Relaxed structures: amorphous SiO2/HfO2 with an oxide layer of 75% Mo and 25% Ac

Each slab has the added oxide between SiO2 below and HfO2 above. Learned potentials melted, quenched and relaxed it. DFT then relaxed only its middle, for up to 12 steps.

A slab (Ac2Hf24Mo6O117Si24), relaxed in r2SCAN:
173
Lattice="10.5 0 0 0 10.5 0 0 0 31" pbc="T T F"
O 4.412 6.795 5.449
O 7.144 5.593 5.55
O 6.762 8.245 5.588
O 9.366 8.758 5.597
O 7.743 0.365 5.782
O 1.712 7.989 5.779
O 9.973 4.476 6.031
O 1.966 5.513 5.985
Si 6.051 6.814 5.964
Si 2.872 6.86 6.169
Si 7.913 9.271 6.177
O 7.751 3.126 6.327
Si 8.308 4.665 6.354
Si 0.274 8.526 6.417
O 5.55 1.588 6.458
Si 7.18 1.645 6.658
Si 0.908 4.649 6.89
O 0.64 10.018 6.908
O 3.124 0.401 7.009
O 1.903 3.441 7.413
Si 4.538 0.977 7.576
O 5.881 6.712 7.575
O 10.245 7.582 7.616
O 3.268 7.054 7.747
O 8.402 5.485 7.751
O 7.734 9.245 7.826
Si 1.796 0.036 7.879
O 4.245 4.676 7.951
O 7.498 1.3 8.236
O 0.429 5.288 8.323
Si 4.544 6.226 8.334
Si 3.195 3.532 8.425
Si 9.655 6.299 8.401
O 5.365 10.351 8.427
O 4.045 2.17 8.534
O 1.057 1.199 8.773
Si 6.973 10.341 8.784
O 2.264 9.379 8.924
O 4.91 6.52 9.844
O 9.272 6.795 9.88
O 2.793 3.918 9.995
Si 0.784 0.979 10.421
O 7.077 10.2 10.354
Si 2.201 9.073 10.478
O 2.309 7.519 10.947
O 0.828 9.856 10.892
O 2.205 1.415 11.133
O 10.087 1.718 11.127
Si 5.634 5.87 11.138
O 3.589 9.673 11.101
O 7.231 5.852 11.2
O 5.065 4.371 11.261
Si 8.489 6.886 11.271
Si 3.459 4.142 11.463
O 7.902 8.295 11.732
Si 7.153 9.723 11.906
O 2.773 5.426 12.248
O 4.904 6.805 12.235
Si 3.266 6.973 12.171
O 9.53 6.546 12.476
Si 2.683 1.572 12.642
O 3.443 2.98 12.587
O 5.696 9.413 12.587
Si 4.115 9.511 12.612
O 7.855 0.28 12.83
O 3.24 8.244 13.249
O 3.631 0.387 13.379
Ac 9.444 1.779 13.442
O 1.501 1.442 13.741
O 0.621 3.852 13.808
Si 9.236 7.1 13.978
O 8.384 3.786 14.543
O 7.834 6.413 14.472
O 9.386 8.576 14.498
O 5.819 4.571 14.624
O 0.032 6.456 14.883
Si 7.413 4.933 14.992
O 3.651 2.458 15.168
Mo 0.778 4.785 15.232
Hf 2.292 0.818 15.541
O 2.438 4.973 15.452
O 0.461 0.339 15.849
Mo 5.003 3.37 15.796
O 6.204 2.26 16.217
O 2.727 9.325 16.167
Ac 0.252 8.626 16.422
O 5.628 9.43 16.47
O 10.263 4.229 16.682
O 7.277 5.175 16.676
O 1.77 2.317 17.038
O 3.795 0.791 17.279
O 4.601 4.346 17.263
Mo 4.228 9.548 17.375
O 4.032 7.322 17.647
O 1.661 5.896 17.742
Hf 8.947 4.942 17.988
Hf 5.71 5.941 18.021
O 9.318 6.934 17.96
O 8.329 10.188 18.015
O 8.51 2.644 18.351
O 6.593 7.628 18.49
Mo 2.107 1.857 18.706
Mo 2.662 6.718 18.825
O 1.826 0.139 19.021
Mo 7.855 1.151 18.999
O 1.76 8.233 19.014
O 6.189 1.392 19.106
Hf 8.283 8.312 19.083
O 4.663 9.513 19.171
O 7.117 5.119 19.267
O 3.618 2.477 19.437
O 4.383 5.832 19.642
O 0.791 2.513 19.689
O 9.935 4.704 19.716
O 10.062 9.296 19.979
O 1.978 5.971 20.468
O 7.4 9.543 20.544
O 8.66 1.342 20.745
O 8.692 7.05 20.767
Hf 1.78 9.469 20.829
Hf 9.842 3.075 21.11
Hf 7.129 5.726 21.174
Hf 10.447 6.049 21.236
O 3.39 8.208 21.198
Hf 5.097 9.358 21.158
O 3.303 0.364 21.305
Hf 4.256 2.112 21.385
Hf 9.186 9.971 21.517
Hf 3.776 5.608 21.557
O 3.221 3.809 21.724
O 8.504 4.416 21.731
O 0.546 0.439 21.792
O 5.772 0.762 21.842
O 5.691 4.442 21.783
O 5.979 7.496 21.787
O 0.714 7.852 21.835
O 0.68 4.264 21.921
O 9.892 2.455 23.435
O 9.891 5.953 23.435
O 9.891 9.454 23.435
O 4.638 2.456 23.459
O 4.638 5.955 23.458
O 4.637 9.455 23.459
O 1.92 2.448 23.644
O 7.165 2.457 23.643
O 1.919 5.95 23.642
O 7.165 5.955 23.643
O 1.92 9.45 23.645
O 7.163 9.456 23.645
Hf 0.806 0.699 23.923
Hf 6.05 0.706 23.94
Hf 0.806 4.199 23.92
Hf 6.05 4.205 23.941
Hf 0.805 7.7 23.92
Hf 6.05 7.704 23.94
Hf 3.386 2.449 25.042
Hf 8.643 2.454 25.023
Hf 3.385 5.949 25.04
Hf 8.643 5.953 25.022
Hf 3.386 9.449 25.042
Hf 8.642 9.454 25.023
O 4.681 0.703 25.415
O 9.933 0.704 25.39
O 4.681 4.203 25.416
O 9.936 4.201 25.391
O 4.681 7.701 25.415
O 9.935 7.704 25.39
O 2.237 0.699 25.463
O 7.494 0.707 25.458
O 2.238 4.199 25.458
O 7.496 4.206 25.459
O 2.238 7.699 25.458
O 7.496 7.704 25.457

A slab (Ac2Hf24Mo6O117Si24), relaxed in r2SCAN:
173
Lattice="10.5 0 0 0 10.5 0 0 0 31" pbc="T T F"
O 4.008 6.889 5.426
O 0.987 2.714 5.564
O 1.86 5.415 5.552
O 1.375 8.033 5.61
O 0.278 0.039 5.756
O 5.607 4.732 5.796
O 6.736 7.254 5.811
Si 2.464 6.873 6.023
O 9.162 8.438 5.964
O 5.872 1.86 6.147
Si 5.41 6.345 6.12
Si 0.933 4.253 6.185
O 9.908 4.815 6.291
Si 0.179 8.973 6.263
Si 1.073 1.298 6.415
O 6.916 9.828 6.409
O 2.594 0.757 6.637
Si 6.163 3.413 6.613
O 7.766 3.491 6.632
Si 7.649 8.38 6.601
Si 6.219 0.589 7.144
Si 8.824 4.387 7.431
O 2.664 7.051 7.643
O 1.383 4.031 7.715
O 5.21 6.527 7.719
O 4.829 0.07 7.84
O 0.527 1.597 7.945
O 0.377 8.959 7.861
Si 3.307 0.58 8.092
O 5.564 3.476 8.114
O 8.032 5.595 8.111
O 7.77 8.082 8.212
O 7.292 1.156 8.256
Si 3.836 6.4 8.57
O 3.392 2.081 8.714
Si 0.557 3.048 8.694
O 9.531 3.603 8.672
O 3.46 4.846 8.692
Si 4.21 3.451 8.978
O 2.446 10.055 9.054
Si 7.973 6.794 9.188
Si 1.086 9.151 9.292
Si 7.459 1.086 9.85
O 4.167 7.077 10.002
O 1.354 7.676 9.967
O 1.252 3.169 10.136
O 9.347 6.849 10.053
O 6.761 6.533 10.238
O 6.886 10.098 10.211
O 10.473 9.792 10.311
O 8.931 1.473 10.497
O 4.479 3.531 10.529
O 6.492 2.091 10.671
Si 0.229 6.962 10.921
Si 5.394 6.863 11.06
O 0.689 5.482 11.415
Si 1.178 3.928 11.575
Si 6.702 9.563 11.737
O 5.709 8.272 11.848
Si 9.818 9.48 11.795
Si 4.314 4.078 12.006
O 4.926 5.616 12.041
Si 9.39 1.824 12.058
O 8.239 9.162 12.078
O 10.49 8.024 12.159
Si 6.436 1.962 12.294
O 10.495 3.022 12.295
O 2.671 3.962 12.294
O 6.152 0.356 12.612
O 10.045 0.407 12.593
O 7.984 2.24 12.811
O 5.298 3.013 12.829
O 2.018 6.921 14.071
O 5.113 4.73 15.112
Mo 1.499 6.184 15.496
O 2.093 4.523 15.552
O 10.128 6.107 15.619
O 8.692 9.194 15.714
O 4.367 2.053 15.755
O 0.967 9.657 15.838
O 5.324 9.979 15.894
O 9.355 3.277 16.063
O 7.085 2.005 16.163
O 7.59 5.772 16.159
O 4.935 7.129 16.342
Mo 5.75 5.62 16.397
Mo 5.574 1.052 16.543
Mo 9.956 9.629 16.735
Mo 9.23 4.836 16.761
O 2.151 7.073 16.883
Ac 3.075 9.3 17.253
Ac 2.852 3.117 17.416
O 9.549 0.752 17.621
O 1.678 1.052 17.844
Hf 8.104 2.2 17.931
O 5.197 4.672 17.918
O 0.195 4.765 17.894
O 4.35 1.018 18.04
O 10.238 8.356 17.973
O 8.126 4.301 18.115
O 6.745 0.748 18.302
O 5.642 8.397 18.438
Hf 0.582 1.066 19.433
O 1.861 9.463 19.511
O 9.412 2.515 19.627
O 1.474 3.032 19.646
O 6.718 2.886 19.655
O 4.146 2.955 19.803
O 1.499 6.358 19.784
O 4.213 6.507 19.8
Hf 5.372 1.224 19.875
O 6.637 6.35 19.902
O 9.472 6.387 19.851
Hf 0.304 4.721 20.014
Hf 0.293 8.08 20.036
O 9.804 9.948 19.998
Hf 5.55 4.595 20.052
Mo 5.452 7.938 20.058
O 4.572 9.766 20.096
O 7.016 0.904 21.125
O 6.974 8.41 21.07
O 1.756 1.026 21.171
Hf 8.156 2.759 21.274
Hf 2.792 2.853 21.325
Hf 8.145 6.308 21.294
Hf 2.9 9.805 21.301
Hf 2.82 6.364 21.36
Hf 8.4 9.967 21.39
O 7.015 4.524 21.511
O 1.706 4.616 21.586
O 1.698 8.122 21.631
O 4.234 1.2 21.746
O 9.497 4.53 21.657
O 4.265 4.659 21.726
O 4.273 8.028 21.781
O 9.453 8.075 21.773
O 9.439 1.186 21.894
O 3.087 2.854 23.448
O 8.338 2.858 23.436
O 3.087 6.354 23.448
O 8.341 6.36 23.433
O 3.083 9.861 23.448
O 8.337 9.868 23.434
O 0.369 2.859 23.639
O 5.615 2.856 23.642
O 0.369 6.356 23.636
O 5.615 6.359 23.634
O 0.366 9.86 23.641
O 5.613 9.859 23.635
Hf 4.499 1.107 23.931
Hf 9.753 1.11 23.921
Hf 4.502 4.607 23.928
Hf 9.755 4.606 23.919
Hf 4.501 8.108 23.929
Hf 9.756 8.108 23.917
Hf 1.839 2.855 25.034
Hf 7.093 2.857 25.024
Hf 1.838 6.353 25.032
Hf 7.091 6.359 25.018
Hf 1.837 9.857 25.034
Hf 7.09 9.859 25.02
O 3.135 1.106 25.409
O 8.386 1.11 25.397
O 3.135 4.603 25.404
O 5.946 4.611 25.45
O 8.386 4.609 25.39
O 0.693 8.105 25.45
O 3.136 8.106 25.404
O 5.947 8.11 25.448
O 8.388 8.111 25.387
O 0.691 1.108 25.455
O 5.945 1.105 25.453
O 0.691 4.608 25.455

A slab (Ac2Hf24Mo6O117Si24), relaxed in r2SCAN:
173
Lattice="10.5 0 0 0 10.5 0 0 0 31" pbc="T T F"
O 7.545 0.778 5.437
O 10.329 0.141 5.553
O 1.851 8.677 5.665
O 4.796 1.503 5.781
O 2.276 0.732 5.931
O 6.737 3.185 5.949
O 2.401 5.958 5.883
Si 8.825 0.057 6.165
Si 6.364 1.635 6.194
O 4.416 7.71 6.166
O 8.548 8.969 6.16
Si 2.773 7.508 6.318
Si 1.202 10.078 6.258
O 2.776 3.269 6.441
O 6.147 5.694 6.361
Si 3.366 1.736 6.548
O 0.393 4.509 6.897
Si 2.027 4.667 6.851
Si 6.69 4.343 7.061
O 9.346 6.672 7.101
Si 5.548 6.995 7.122
Si 8.456 7.984 7.426
O 8.212 4.478 7.604
O 6.854 7.806 7.634
O 8.913 0.657 7.697
Si 9.656 5.201 7.712
O 6.475 1.238 7.776
O 0.888 9.844 7.849
O 2.497 7.604 7.918
O 3.584 1.217 8.063
O 5.593 3.934 8.204
O 2.55 5.073 8.339
O 4.798 6.534 8.482
O 9.142 8.653 8.73
Si 7.773 1.135 8.759
Si 3.217 6.475 8.828
Si 0.05 9.358 9.151
O 10.115 5.268 9.26
Si 3.959 1.125 9.612
O 8.241 2.418 9.595
Si 5.361 3.727 9.818
O 7.477 10.493 9.883
O 5.18 2.124 10.015
O 0.539 8.114 10.085
O 10.476 0.087 10.213
O 4.384 10.156 10.176
O 2.628 1.588 10.426
O 3.103 6.909 10.355
O 4.029 4.356 10.511
O 6.704 4.232 10.58
Si 10.395 5.054 10.836
Si 7.941 3.242 10.967
O 1.413 4.585 11.059
O 8.486 8.405 11.309
O 9.309 3.988 11.374
Si 10.076 7.942 11.41
Si 7.721 9.873 11.363
Si 2.889 4.433 11.702
Si 4.009 6.997 11.694
O 10.155 6.38 11.762
O 5.556 6.689 11.819
Si 4.609 9.886 11.785
Si 10.436 0.051 11.861
Si 2.558 1.56 12.05
O 6.233 9.812 12.062
O 8.849 0.267 12.188
O 7.46 2.384 12.241
O 3.839 8.527 12.251
O 1.05 1.065 12.448
O 0.255 9.039 12.42
O 3.782 0.591 12.539
O 2.82 3.071 12.585
O 3.287 5.767 12.598
O 5.508 3.608 13.297
Mo 6.735 2.573 14.018
Ac 6.001 5.921 13.976
O 8.54 5.629 14.192
O 8.77 2.209 14.413
O 5.987 1.123 14.516
O 0.957 4.981 14.878
O 10.383 7.64 15.048
Mo 9.962 5.968 15.179
O 3.833 10.014 15.337
O 0.705 1.019 15.367
O 6.712 3.623 15.565
Mo 9.523 1.253 15.709
O 8.629 10.214 15.66
O 4.214 5.104 15.754
O 6.239 7.757 15.76
Mo 4.659 0.448 16.546
O 4.45 2.253 16.518
Hf 2.272 5.03 16.542
Ac 1.593 9.17 16.724
O 9.526 5.5 16.866
O 8.873 2.372 17.04
Hf 5.265 3.996 17.132
O 6.285 10.421 17.074
O 1.466 6.683 17.182
Mo 5.753 7.384 17.397
O 4.045 7.714 17.416
O 6.475 5.683 17.513
O 1.057 3.851 17.614
O 10.189 0.185 17.65
O 9.487 8.096 17.663
Hf 8.293 9.636 17.667
O 3.5 0.055 17.826
O 3.545 4.648 18.133
Hf 9.819 3.483 18.349
O 6.884 8.293 18.451
Hf 10.36 6.636 18.645
O 5.857 3.848 19.161
O 1.278 8.975 19.214
O 8.977 5.109 19.286
O 5.014 1.527 19.541
O 2.021 1.031 19.587
O 5.219 6.54 19.603
O 8.627 10.052 19.595
Hf 0.096 0.329 19.674
O 4.68 9.429 19.728
O 10.02 2.213 19.764
Hf 7.011 5.407 19.873
Hf 3.391 5.653 19.898
O 1.505 6.244 19.851
Mo 3.64 0.451 20.129
O 9.947 7.388 20.497
Hf 5.137 2.978 21.026
O 7.183 7.123 20.97
Hf 1.526 8.117 21.016
Hf 5.283 8.135 21.073
Hf 8.515 8.684 21.128
O 3.39 7.207 21.235
O 3.66 4.288 21.257
O 6.702 4.322 21.489
O 2.999 9.681 21.499
O 10.429 9.721 21.488
O 3.756 1.54 21.572
O 6.733 9.568 21.588
O 1.589 3.157 23.19
O 5.09 3.156 23.187
O 8.592 3.158 23.185
O 1.582 8.408 23.183
O 5.091 8.406 23.183
O 8.601 8.408 23.183
O 1.589 0.435 23.377
O 5.09 0.432 23.378
O 8.592 0.435 23.374
O 1.587 5.682 23.379
O 5.088 5.681 23.379
O 8.589 5.684 23.374
Hf 3.336 4.567 23.672
Hf 6.84 4.568 23.669
Hf 10.337 4.566 23.67
Hf 3.337 9.821 23.666
Hf 6.842 9.819 23.664
Hf 10.34 9.816 23.668
Hf 1.589 1.901 24.772
Hf 5.09 1.903 24.769
Hf 8.592 1.902 24.768
Hf 1.586 7.155 24.767
Hf 5.089 7.154 24.766
Hf 8.591 7.154 24.765
O 3.339 3.196 25.145
O 6.841 3.196 25.14
O 10.335 3.194 25.144
O 3.335 8.447 25.134
O 6.842 8.446 25.134
O 10.34 8.445 25.145
O 3.339 0.755 25.193
O 6.841 0.754 25.192
O 10.339 0.751 25.195
O 3.338 6.007 25.194
O 6.84 6.006 25.193
O 10.336 6.002 25.195

A slab (Ac2Hf24Mo6O117Si24), relaxed in r2SCAN:
173
Lattice="10.5 0 0 0 10.5 0 0 0 31" pbc="T T F"
O 3.939 5.173 5.48
O 6.318 6.711 5.457
O 8.316 8.392 5.636
O 1.421 1.264 5.711
O 9.181 1.003 5.777
O 1.202 4.577 5.775
O 3.978 0.631 5.912
O 5.67 9.144 5.944
O 0.269 9.429 5.912
O 8.992 4.563 5.974
O 10.44 6.802 5.983
O 6.534 1.057 6.136
Si 5.37 5.598 6.149
Si 6.825 8.054 6.218
Si 0.126 0.5 6.295
O 6.305 4.277 6.305
Si 9.786 8.22 6.342
Si 2.709 4.539 6.368
Si 10.389 5.257 6.456
Si 5.329 0.082 6.586
Si 2.78 1.459 6.58
O 3.137 3.019 6.665
Si 7.97 1.132 6.859
Si 7.769 4.099 6.964
O 8.038 2.604 7.494
O 4.993 6.322 7.549
O 2.613 5.385 7.752
O 7.034 8.044 7.847
O 0.086 0.824 7.907
O 9.595 8.329 7.957
O 8.042 10.459 7.971
O 2.591 0.856 8.081
O 10.423 5.112 8.091
O 5.168 0.045 8.209
O 7.86 4.992 8.313
Si 8.206 8.943 8.536
Si 3.793 6.082 8.593
Si 1.27 0.757 9.008
Si 9.235 4.966 9.183
O 3.126 7.347 9.322
O 4.524 5.096 9.641
O 0.996 9.849 9.768
Si 4.981 0.051 9.853
O 1.573 1.95 10.111
O 9.428 3.695 10.132
O 9.266 6.278 10.112
O 8.143 8.694 10.114
O 6.44 0.316 10.465
O 4.01 1.221 10.468
O 4.507 9.115 10.493
Si 3.484 7.897 10.814
Si 8.796 7.512 11.007
Si 2.878 2.187 11.139
Si 4.418 5.034 11.245
Si 0.838 9.257 11.262
O 3.466 3.705 11.443
O 8.083 1.956 11.486
Si 9.084 3.186 11.632
O 10.136 8.205 11.642
O 2.213 8.503 11.61
O 3.907 6.553 11.661
Si 7.133 0.717 11.872
O 5.871 4.92 11.969
O 7.764 6.937 12.123
O 0.462 10.485 12.231
O 10.437 2.705 12.349
O 8.396 4.398 12.469
O 2.324 1.717 12.603
Si 7.226 5.487 12.674
O 7.88 10.085 12.705
O 5.945 1.311 12.883
Si 0.751 1.453 12.996
O 6.959 5.72 14.272
O 5.416 9.368 14.335
Ac 9.555 9.449 14.294
O 0.194 1.097 14.434
O 0.347 6.904 14.434
Mo 5.896 0.475 14.557
O 7.711 0.839 15.225
O 4.676 1.278 15.4
O 7.83 3.452 15.646
Mo 1.004 6.22 15.891
O 1.165 9.269 15.911
Mo 7.028 4.963 15.988
O 8.121 8.293 16.016
O 0.83 4.429 16.082
O 2.685 6.559 16.181
O 5.504 4.48 16.556
O 1.742 1.45 16.733
O 5.793 7.049 16.727
Mo 8.201 1.649 16.873
O 6.128 9.881 16.981
Mo 6.864 8.36 17.228
Mo 1.817 10.21 17.208
O 8.104 5.684 17.274
O 0.103 6.871 17.295
O 8.879 0.072 17.497
O 9.408 2.847 17.597
O 3.422 9.6 17.584
O 6.793 2.015 17.684
Hf 1.161 3.118 17.675
O 2.875 3.721 18.377
Ac 3.998 6.185 18.425
O 0.757 9.927 18.619
Hf 9.404 6.278 18.838
O 7.93 8.079 18.862
O 0.255 4.664 19.19
O 5.41 8.332 19.204
O 2.912 1.028 19.339
O 0.537 2.006 19.272
O 5.422 4.276 19.357
Hf 9.291 9.779 19.482
O 5.405 1.026 19.636
O 2.74 8.056 19.624
O 8.513 1.187 19.747
Hf 4.137 2.701 19.738
Hf 3.941 9.792 19.739
O 10.167 7.892 19.762
Hf 9.317 3.059 19.907
O 8.272 5.022 19.965
O 3.046 5.57 20.549
Hf 1.515 1.167 20.906
Hf 6.502 8.218 20.866
Hf 6.852 1.088 21.006
Hf 6.539 4.509 20.968
Hf 1.502 4.65 21.02
Hf 1.31 8.222 20.956
O 7.859 9.693 20.976
O 2.657 2.851 21.138
O 0.061 10.001 21.235
O 7.799 2.903 21.261
O 2.595 9.933 21.274
O 5.84 6.381 21.377
O 5.305 9.723 21.443
O 5.332 2.826 21.487
O 0.057 2.904 21.492
O 0.448 6.346 21.52
O 1.323 1.102 23.109
O 6.574 1.103 23.111
O 1.324 4.612 23.107
O 6.574 4.608 23.111
O 1.325 8.109 23.108
O 6.574 8.109 23.111
O 4.046 1.112 23.305
O 9.296 1.113 23.305
O 4.047 4.612 23.306
O 9.295 4.612 23.303
O 4.046 8.111 23.304
O 9.298 8.11 23.304
Hf 5.161 2.862 23.598
Hf 10.409 2.863 23.594
Hf 5.161 6.363 23.595
Hf 10.412 6.362 23.592
Hf 5.162 9.862 23.594
Hf 10.412 9.862 23.592
Hf 2.576 1.109 24.694
Hf 7.826 1.109 24.695
Hf 2.575 4.611 24.693
Hf 7.826 4.611 24.696
Hf 2.576 8.11 24.693
Hf 7.828 8.11 24.695
O 1.283 2.863 25.063
O 3.724 2.861 25.121
O 6.533 2.861 25.069
O 8.974 2.862 25.121
O 1.282 6.363 25.065
O 3.724 6.361 25.119
O 6.533 6.365 25.067
O 8.975 6.359 25.119
O 1.282 9.861 25.065
O 3.723 9.861 25.118
O 6.534 9.862 25.067
O 8.974 9.86 25.118

A slab (Ac2Hf24Mo6O117Si24), relaxed in r2SCAN:
173
Lattice="10.5 0 0 0 10.5 0 0 0 31" pbc="T T F"
O 1.486 5.811 5.349
O 1.448 0.438 5.643
O 2.027 2.975 5.605
O 0.643 8.482 5.705
O 9.312 0.175 6.023
O 3.98 1.221 6.02
O 10.128 4.132 6.102
Si 1.259 4.335 6.062
O 6.756 0.891 6.186
Si 2.407 1.551 6.338
Si 1.515 7.2 6.258
O 5.111 9.277 6.266
Si 0.287 9.986 6.265
O 3.102 7.544 6.472
Si 5.26 0.381 6.591
Si 8.188 0.898 6.998
Si 4.492 8.036 7.15
O 8.543 2.497 7.324
O 7.865 5.227 7.278
O 5.612 6.841 7.345
Si 9.067 4.085 7.357
O 1.867 4.511 7.565
O 0.76 6.857 7.664
O 0.387 9.993 7.888
O 2.063 1.444 7.969
Si 6.961 6.324 8.144
O 5.217 0.581 8.191
O 8.077 10.421 8.343
Si 0.943 5.465 8.485
O 10.018 4.666 8.608
O 7.754 7.709 8.577
O 4.125 8.691 8.607
Si 0.948 0.635 8.889
Si 4.861 9.972 9.3
O 10.359 1.756 9.391
Si 7.724 9.165 9.359
O 6.541 5.479 9.479
O 1.762 5.8 9.804
O 8.217 3.449 9.905
O 6.236 9.437 9.953
O 1.356 10.255 10.177
O 3.893 0.244 10.292
Si 9.432 2.518 10.48
Si 7.221 4.538 10.608
O 8.66 9.059 10.695
Si 1.725 6.366 11.305
O 8.635 1.438 11.38
O 6.086 3.726 11.444
O 2.187 7.934 11.414
O 2.82 2.488 11.512
O 10.356 3.389 11.507
O 8.088 5.494 11.583
Si 1.576 9.454 11.578
Si 3.535 1.005 11.653
O 0.162 6.356 11.693
O 2.637 5.271 12.117
O 4.968 1.311 12.32
Si 9.073 9.07 12.28
O 0.166 9.357 12.348
O 2.563 10.449 12.428
Si 9.287 6.089 12.481
Si 2.828 3.725 12.614
Si 5.628 2.749 12.665
Si 8.351 1.374 12.979
O 8.809 7.586 12.97
Si 10.412 3.484 13.147
O 8.351 10.245 13.187
O 4.309 3.542 13.336
O 7.014 2.234 13.378
O 5.106 9.09 13.508
O 1.501 3.446 13.565
O 9.687 4.909 13.567
O 9.589 2.187 13.712
O 6.151 5.134 15.005
Mo 5.315 9.198 15.168
O 6.759 10.226 15.648
O 0.469 10.296 15.739
O 5.739 7.621 15.815
O 5.61 2.451 15.882
O 3.919 10.058 15.933
Mo 5.559 4.173 16.288
O 2.668 7.24 16.437
O 0.173 3.236 16.541
O 7.951 3.656 16.483
O 3.803 4.167 16.506
O 10.445 6.827 16.605
Ac 3.476 1.691 16.892
Ac 7.793 6.808 17.14
O 8.904 9.204 17.291
Mo 10.411 10.279 17.312
O 8.987 1.216 17.52
Mo 9.282 3.243 17.501
Mo 1.421 6.966 17.527
Hf 7.188 10.494 17.597
O 6.149 5.004 17.905
O 1.087 1.002 18.097
O 5.66 1.192 18.092
O 6.45 8.714 18.187
O 0.853 8.783 18.174
O 9.407 4.89 18.343
O 1.665 5.321 18.262
O 9.896 2.866 19.552
O 2.172 7.421 19.616
O 7.481 0.127 19.716
O 4.646 3.249 19.72
O 1.889 3.062 19.835
O 7.213 3.194 19.818
Hf 0.542 4.675 19.81
O 4.77 6.68 19.782
O 7.382 6.675 19.758
O 10.059 10.043 19.828
O 10.274 6.88 19.877
Hf 5.897 4.915 20.006
O 4.907 10.159 20.035
Hf 5.864 1.545 20.087
Hf 5.872 8.349 20.072
O 1.99 10.111 20.115
Hf 0.754 1.347 20.188
Mo 0.692 8.515 20.278
Hf 8.507 3.131 21.32
Hf 3.288 3.268 21.31
O 9.64 4.853 21.336
Hf 8.613 6.643 21.318
Hf 3.302 6.682 21.269
Hf 8.537 10.247 21.347
Hf 3.475 10.239 21.442
O 1.852 5.06 21.539
O 9.715 1.424 21.579
O 4.43 1.556 21.594
O 4.424 4.966 21.555
O 9.74 8.463 21.61
O 4.345 8.38 21.659
O 7.181 8.509 21.692
O 1.937 1.478 21.841
O 7.15 1.464 21.826
O 7.145 4.981 21.755
O 1.745 8.314 21.82
O 8.257 3.217 23.448
O 8.259 6.713 23.449
O 8.255 10.219 23.444
O 3.012 3.212 23.454
O 3.012 6.704 23.459
O 3.008 10.21 23.456
O 0.482 3.204 23.642
O 0.486 6.703 23.647
O 0.481 10.205 23.64
O 5.728 10.22 23.648
O 5.73 3.222 23.653
O 5.73 6.716 23.651
Hf 1.598 1.456 23.933
Hf 6.843 1.469 23.933
Hf 1.6 4.953 23.937
Hf 6.845 4.968 23.937
Hf 1.598 8.456 23.939
Hf 6.843 8.469 23.931
Hf 4.259 3.215 25.044
Hf 9.509 3.205 25.032
Hf 4.261 6.712 25.046
Hf 9.51 6.705 25.033
Hf 4.259 10.215 25.042
Hf 9.508 10.207 25.028
O 2.965 1.464 25.411
O 8.216 1.465 25.404
O 2.962 4.956 25.419
O 8.213 4.963 25.41
O 2.962 8.462 25.417
O 8.212 8.468 25.402
O 0.157 1.453 25.455
O 5.408 1.466 25.464
O 0.154 4.952 25.456
O 5.407 4.968 25.47
O 0.153 8.455 25.456
O 5.405 8.466 25.461
